Relaxed surfaces of Hf5Te4 (I4/m)

Miller indices refer to the conventional cell with roughly a = 10.7 Å, c = 3.8 Å. A slab's termination, or an adsorbate's site, needn't be the most stable one. Unless it was free, the lattice is the bulk crystal's, which may come from another functional.

A (110) slab (5 Hf and 4 Te atoms), relaxed in RPBE:
9
Lattice="3.8159 0 0 1.9079 7.681 0 0 0 20.1751" pbc="T T F"
Te 1.908 5.919 7.46
Hf 1.908 0.407 7.916
Te 3.816 2.586 8.25
Hf 3.816 5.125 9.65
Hf 0 0 10.088
Hf 1.908 2.556 10.525
Te 1.908 5.095 11.925
Hf 3.816 7.274 12.259
Te 3.816 1.762 12.715

A (110) slab with H added as an adsorbate (1 H, 10 Hf and 8 Te atoms), relaxed in RPBE with the first 10 atoms held:
19
Lattice="7.6318 0 0 1.9079 7.681 0 0 0 20.1751" pbc="T T F"
Te 1.908 5.919 6.21
Te 5.724 5.919 6.21
Hf 1.908 0.407 6.666
Hf 5.724 0.407 6.666
Te 3.816 2.586 7
Te 7.632 2.586 7
Hf 3.816 5.125 8.4
Hf 7.632 5.125 8.4
Hf 0 0 8.838
Hf 3.816 0 8.838
H 3.816 7.031 9.075
Hf 5.726 2.546 9.28
Hf 1.905 2.57 9.271
Te 1.901 5.099 10.689
Te 5.73 5.091 10.684
Hf 3.824 7.276 11.04
Hf 7.624 7.293 10.989
Te 3.806 1.779 11.475
Te 7.641 1.764 11.479

A (110) slab with H added as an adsorbate (1 H, 10 Hf and 8 Te atoms), relaxed in RPBE with the first 10 atoms held:
19
Lattice="7.6318 0 0 1.9079 7.681 0 0 0 20.1751" pbc="T T F"
Te 1.908 5.919 6.21
Te 5.724 5.919 6.21
Hf 1.908 0.407 6.666
Hf 5.724 0.407 6.666
Te 3.816 2.586 7
Te 7.632 2.586 7
Hf 3.816 5.125 8.4
Hf 7.632 5.125 8.4
Hf 0 0 8.838
Hf 3.816 0 8.838
H 1.909 0.552 9.293
Hf 5.722 2.546 9.273
Hf 1.909 2.598 9.291
Te 1.909 5.114 10.688
Te 5.721 5.087 10.672
Hf 3.828 7.279 11.037
Hf 7.619 7.284 10.987
Te 3.818 1.781 11.489
Te 7.63 1.765 11.486

A (110) slab with H added as an adsorbate (1 H, 10 Hf and 8 Te atoms), relaxed in RPBE with the first 10 atoms held:
19
Lattice="7.6318 0 0 1.9079 7.681 0 0 0 20.1751" pbc="T T F"
Te 1.908 5.919 6.21
Te 5.724 5.919 6.21
Hf 1.908 0.407 6.666
Hf 5.724 0.407 6.666
Te 3.816 2.586 7
Te 7.632 2.586 7
Hf 3.816 5.125 8.4
Hf 7.632 5.125 8.4
Hf 0 0 8.838
Hf 3.816 0 8.838
Hf 1.985 2.447 9.232
Hf 5.629 2.552 9.275
Te 1.928 4.927 10.575
Te 5.7 5.193 10.724
Hf 7.913 7.22 11.191
Hf 3.528 7.252 11.19
Te 7.604 1.976 11.342
Te 3.82 1.536 11.543
H 1.903 7.022 12.403

A (110) slab with H added as an adsorbate (1 H, 10 Hf and 8 Te atoms), relaxed in RPBE with the first 10 atoms held:
19
Lattice="7.6318 0 0 1.9079 7.681 0 0 0 20.1751" pbc="T T F"
Te 1.908 5.919 6.21
Te 5.724 5.919 6.21
Hf 1.908 0.407 6.666
Hf 5.724 0.407 6.666
Te 3.816 2.586 7
Te 7.632 2.586 7
Hf 3.816 5.125 8.4
Hf 7.632 5.125 8.4
Hf 0 0 8.838
Hf 3.816 0 8.838
Hf 5.723 2.537 9.273
Hf 1.91 2.563 9.256
Te 1.899 5.101 10.672
Te 5.732 5.093 10.664
Hf 7.629 7.254 11.031
Hf 3.819 7.233 11.235
Te 3.811 1.762 11.446
Te 7.636 1.758 11.445
H 3.823 6.497 12.966

A (110) slab with OH added as an adsorbate (1 H, 10 Hf, 1 O and 8 Te atoms), relaxed in RPBE with the first 10 atoms held:
20
Lattice="7.6318 0 0 1.9079 7.681 0 0 0 20.1751" pbc="T T F"
Te 1.908 5.919 6.21
Te 5.724 5.919 6.21
Hf 1.908 0.407 6.666
Hf 5.724 0.407 6.666
Te 3.816 2.586 7
Te 7.632 2.586 7
Hf 3.816 5.125 8.4
Hf 7.632 5.125 8.4
Hf 0 0 8.838
Hf 3.816 0 8.838
Hf 1.908 2.547 9.261
Hf 5.725 2.519 9.261
Te 1.892 5.103 10.66
Te 5.737 5.084 10.653
Hf 7.625 7.265 11.02
Te 7.641 1.757 11.45
Hf 3.825 7.204 11.382
Te 3.806 1.768 11.453
O 3.834 6.702 13.268
H 3.812 6.096 14.015

A (110) slab with OH added as an adsorbate (1 H, 10 Hf, 1 O and 8 Te atoms), relaxed in RPBE with the first 10 atoms held:
20
Lattice="7.6318 0 0 1.9079 7.681 0 0 0 20.1751" pbc="T T F"
Te 1.908 5.919 6.21
Te 5.724 5.919 6.21
Hf 1.908 0.407 6.666
Hf 5.724 0.407 6.666
Te 3.816 2.586 7
Te 7.632 2.586 7
Hf 3.816 5.125 8.4
Hf 7.632 5.125 8.4
Hf 0 0 8.838
Hf 3.816 0 8.838
Hf 1.99 2.444 9.225
Hf 5.624 2.552 9.267
Te 1.929 4.923 10.563
Te 5.698 5.198 10.731
Hf 3.533 7.237 11.238
Hf 7.904 7.204 11.243
Te 7.599 1.995 11.325
Te 3.821 1.525 11.555
O 1.894 6.926 12.789
H 9.513 7.646 13.443

A (110) slab (10 Hf and 8 Te atoms), relaxed in RPBE with the first 10 atoms held:
18
Lattice="7.6318 0 0 1.9079 7.681 0 0 0 20.1751" pbc="T T F"
Te 1.908 5.919 6.21
Te 5.724 5.919 6.21
Hf 1.908 0.407 6.666
Hf 5.724 0.407 6.666
Te 3.816 2.586 7
Te 7.632 2.586 7
Hf 3.816 5.125 8.4
Hf 7.632 5.125 8.4
Hf 0 0 8.838
Hf 3.816 0 8.838
Hf 1.907 2.554 9.271
Hf 5.723 2.554 9.27
Te 1.906 5.096 10.672
Te 5.723 5.095 10.672
Hf 3.816 7.275 11.004
Hf 7.631 7.273 11.005
Te 3.817 1.766 11.459
Te 7.63 1.764 11.461

A (110) slab with H added as an adsorbate (1 H, 20 Hf and 16 Te atoms), relaxed in r2SCAN with the first 18 atoms held:
37
Lattice="7.6039 0 0 1.901 7.5717 0 0 0 27.6594" pbc="T T F"
Te 1.901 5.834 6.228
Te 5.703 5.834 6.228
Hf 1.901 0.386 6.678
Hf 5.703 0.386 6.678
Te 3.802 2.514 6.96
Te 7.604 2.514 6.96
Hf 3.802 5.039 8.335
Hf 7.604 5.039 8.335
Hf 1.901 7.542 8.844
Hf 5.703 7.542 8.844
Hf 1.901 2.439 9.194
Hf 5.703 2.439 9.194
Te 1.901 5.002 10.536
Te 5.703 5.002 10.536
Hf 3.802 7.107 11.201
Hf 7.604 7.107 11.201
Te 3.802 1.742 11.33
Te 7.604 1.742 11.33
Te 3.801 5.839 13.832
Te 7.605 5.821 13.837
Hf 3.811 0.459 13.932
Hf 7.595 0.473 13.959
Te 1.914 2.559 14.627
Te 5.689 2.571 14.63
Hf 1.912 5.116 15.977
Hf 5.692 5.129 15.96
Hf 1.851 0.033 16.316
Hf 5.751 0.037 16.31
H 3.802 0.551 16.691
Hf 7.606 2.545 16.816
Hf 3.798 2.579 16.854
Te 3.804 5.089 18.221
Te 7.599 5.063 18.191
Hf 1.882 7.197 18.496
Hf 5.722 7.221 18.454
Te 1.889 1.746 18.955
Te 5.714 1.771 18.962

A (110) slab with H added as an adsorbate (1 H, 20 Hf and 16 Te atoms), relaxed in r2SCAN with the first 18 atoms held:
37
Lattice="7.6039 0 0 1.901 7.5717 0 0 0 27.6594" pbc="T T F"
Te 1.901 5.834 6.228
Te 5.703 5.834 6.228
Hf 1.901 0.386 6.678
Hf 5.703 0.386 6.678
Te 3.802 2.514 6.96
Te 7.604 2.514 6.96
Hf 3.802 5.039 8.335
Hf 7.604 5.039 8.335
Hf 1.901 7.542 8.844
Hf 5.703 7.542 8.844
Hf 1.901 2.439 9.194
Hf 5.703 2.439 9.194
Te 1.901 5.002 10.536
Te 5.703 5.002 10.536
Hf 3.802 7.107 11.201
Hf 7.604 7.107 11.201
Te 3.802 1.742 11.33
Te 7.604 1.742 11.33
Te 7.601 5.854 13.768
Hf 3.754 0.439 13.937
Hf 7.654 0.43 13.924
Te 3.806 5.765 13.864
Te 5.73 2.515 14.531
Te 1.883 2.551 14.705
Hf 5.858 5.086 15.924
Hf 1.743 5.165 15.938
Hf 3.787 7.566 16.356
Hf 7.628 7.552 16.359
Hf 3.951 2.327 16.793
Hf 7.456 2.505 16.854
Te 3.818 4.864 17.944
Te 7.572 5.149 18.332
Hf 2.209 7.091 18.716
Hf 5.387 7.12 18.708
Te 1.887 1.942 18.851
Te 5.714 1.458 19.051
H 3.802 6.854 19.908

A (110) slab with H added as an adsorbate (1 H, 20 Hf and 16 Te atoms), relaxed in r2SCAN with the first 18 atoms held:
37
Lattice="7.6039 0 0 1.901 7.5717 0 0 0 27.6594" pbc="T T F"
Te 1.901 5.834 6.228
Te 5.703 5.834 6.228
Hf 1.901 0.386 6.678
Hf 5.703 0.386 6.678
Te 3.802 2.514 6.96
Te 7.604 2.514 6.96
Hf 3.802 5.039 8.335
Hf 7.604 5.039 8.335
Hf 1.901 7.542 8.844
Hf 5.703 7.542 8.844
Hf 1.901 2.439 9.194
Hf 5.703 2.439 9.194
Te 1.901 5.002 10.536
Te 5.703 5.002 10.536
Hf 3.802 7.107 11.201
Hf 7.604 7.107 11.201
Te 3.802 1.742 11.33
Te 7.604 1.742 11.33
Te 3.797 5.806 13.819
Te 7.607 5.809 13.82
Hf 3.801 0.434 13.922
Hf 7.604 0.444 13.973
Te 1.91 2.546 14.612
Te 5.693 2.55 14.609
Hf 1.896 5.12 15.955
Hf 5.705 5.127 15.958
Hf 3.797 7.565 16.317
Hf 7.606 7.569 16.321
Hf 3.803 2.468 16.818
Hf 7.603 2.504 16.793
Te 3.805 5.019 18.175
Te 7.596 5.035 18.186
Hf 5.692 7.141 18.493
Hf 1.917 7.101 18.762
Te 1.888 1.71 18.915
Te 5.717 1.695 18.916
H 1.871 6.456 20.509

A (110) slab with N added as an adsorbate (20 Hf, 1 N and 16 Te atoms), relaxed in r2SCAN with the first 18 atoms held:
37
Lattice="7.6039 0 0 1.901 7.5717 0 0 0 27.6594" pbc="T T F"
Te 1.901 5.834 6.228
Te 5.703 5.834 6.228
Hf 1.901 0.386 6.678
Hf 5.703 0.386 6.678
Te 3.802 2.514 6.96
Te 7.604 2.514 6.96
Hf 3.802 5.039 8.335
Hf 7.604 5.039 8.335
Hf 1.901 7.542 8.844
Hf 5.703 7.542 8.844
Hf 1.901 2.439 9.194
Hf 5.703 2.439 9.194
Te 1.901 5.002 10.536
Te 5.703 5.002 10.536
Hf 3.802 7.107 11.201
Hf 7.604 7.107 11.201
Te 3.802 1.742 11.33
Te 7.604 1.742 11.33
Te 7.596 5.835 13.749
Hf 3.755 0.416 13.933
Hf 7.655 0.402 13.922
Te 3.807 5.745 13.852
Te 5.728 2.487 14.528
Te 1.878 2.522 14.706
Hf 5.89 5.077 15.909
Hf 1.72 5.175 15.909
Hf 3.781 7.516 16.394
Hf 7.638 7.52 16.379
Hf 3.946 2.229 16.797
Hf 7.463 2.452 16.846
Te 3.808 4.828 17.834
Te 7.565 5.105 18.364
Te 1.895 1.937 18.783
Hf 2.257 6.998 18.983
Hf 5.321 7.03 18.997
Te 5.712 1.421 19.095
N 3.786 6.775 20.161

A (110) slab with N added as an adsorbate (20 Hf, 1 N and 16 Te atoms), relaxed in r2SCAN with the first 18 atoms held:
37
Lattice="7.6039 0 0 1.901 7.5717 0 0 0 27.6594" pbc="T T F"
Te 1.901 5.834 6.228
Te 5.703 5.834 6.228
Hf 1.901 0.386 6.678
Hf 5.703 0.386 6.678
Te 3.802 2.514 6.96
Te 7.604 2.514 6.96
Hf 3.802 5.039 8.335
Hf 7.604 5.039 8.335
Hf 1.901 7.542 8.844
Hf 5.703 7.542 8.844
Hf 1.901 2.439 9.194
Hf 5.703 2.439 9.194
Te 1.901 5.002 10.536
Te 5.703 5.002 10.536
Hf 3.802 7.107 11.201
Hf 7.604 7.107 11.201
Te 3.802 1.742 11.33
Te 7.604 1.742 11.33
Te 7.618 5.826 13.809
Hf 3.838 0.441 13.935
Hf 7.592 0.435 13.911
Te 3.82 5.814 13.893
Te 1.896 2.507 14.453
Te 5.698 2.585 14.77
Hf 1.778 5.145 16.035
Hf 5.911 5.214 16.028
Hf 1.908 0.044 16.327
Hf 5.72 0.071 16.38
Hf 3.543 2.545 16.962
Hf 7.802 2.552 16.971
N 1.861 3.531 17.351
Te 3.958 5.276 18.187
Te 7.514 5.529 18.573
Hf 3.572 0.022 18.816
Hf 2.119 7.425 18.773
Te 5.737 1.912 18.966
Te 1.836 0.698 20.872

A (110) slab (20 Hf and 16 Te atoms), relaxed in r2SCAN with the first 18 atoms held:
36
Lattice="7.6039 0 0 1.901 7.5717 0 0 0 27.6594" pbc="T T F"
Te 1.901 5.834 6.228
Te 5.703 5.834 6.228
Hf 1.901 0.386 6.678
Hf 5.703 0.386 6.678
Te 3.802 2.514 6.96
Te 7.604 2.514 6.96
Hf 3.802 5.039 8.335
Hf 7.604 5.039 8.335
Hf 1.901 7.542 8.844
Hf 5.703 7.542 8.844
Hf 1.901 2.439 9.194
Hf 5.703 2.439 9.194
Te 1.901 5.002 10.536
Te 5.703 5.002 10.536
Hf 3.802 7.107 11.201
Hf 7.604 7.107 11.201
Te 3.802 1.742 11.33
Te 7.604 1.742 11.33
Te 3.802 5.82 13.826
Te 7.604 5.822 13.825
Hf 3.801 0.455 13.95
Hf 7.605 0.456 13.951
Te 1.901 2.56 14.624
Te 5.704 2.56 14.621
Hf 1.9 5.125 15.96
Hf 5.704 5.125 15.959
Hf 1.899 0.019 16.312
Hf 5.703 0.019 16.312
Hf 3.803 2.518 16.823
Hf 7.602 2.519 16.823
Te 3.8 5.047 18.192
Te 7.603 5.048 18.194
Hf 1.901 7.173 18.48
Hf 5.701 7.174 18.478
Te 1.9 1.728 18.929
Te 5.703 1.726 18.935
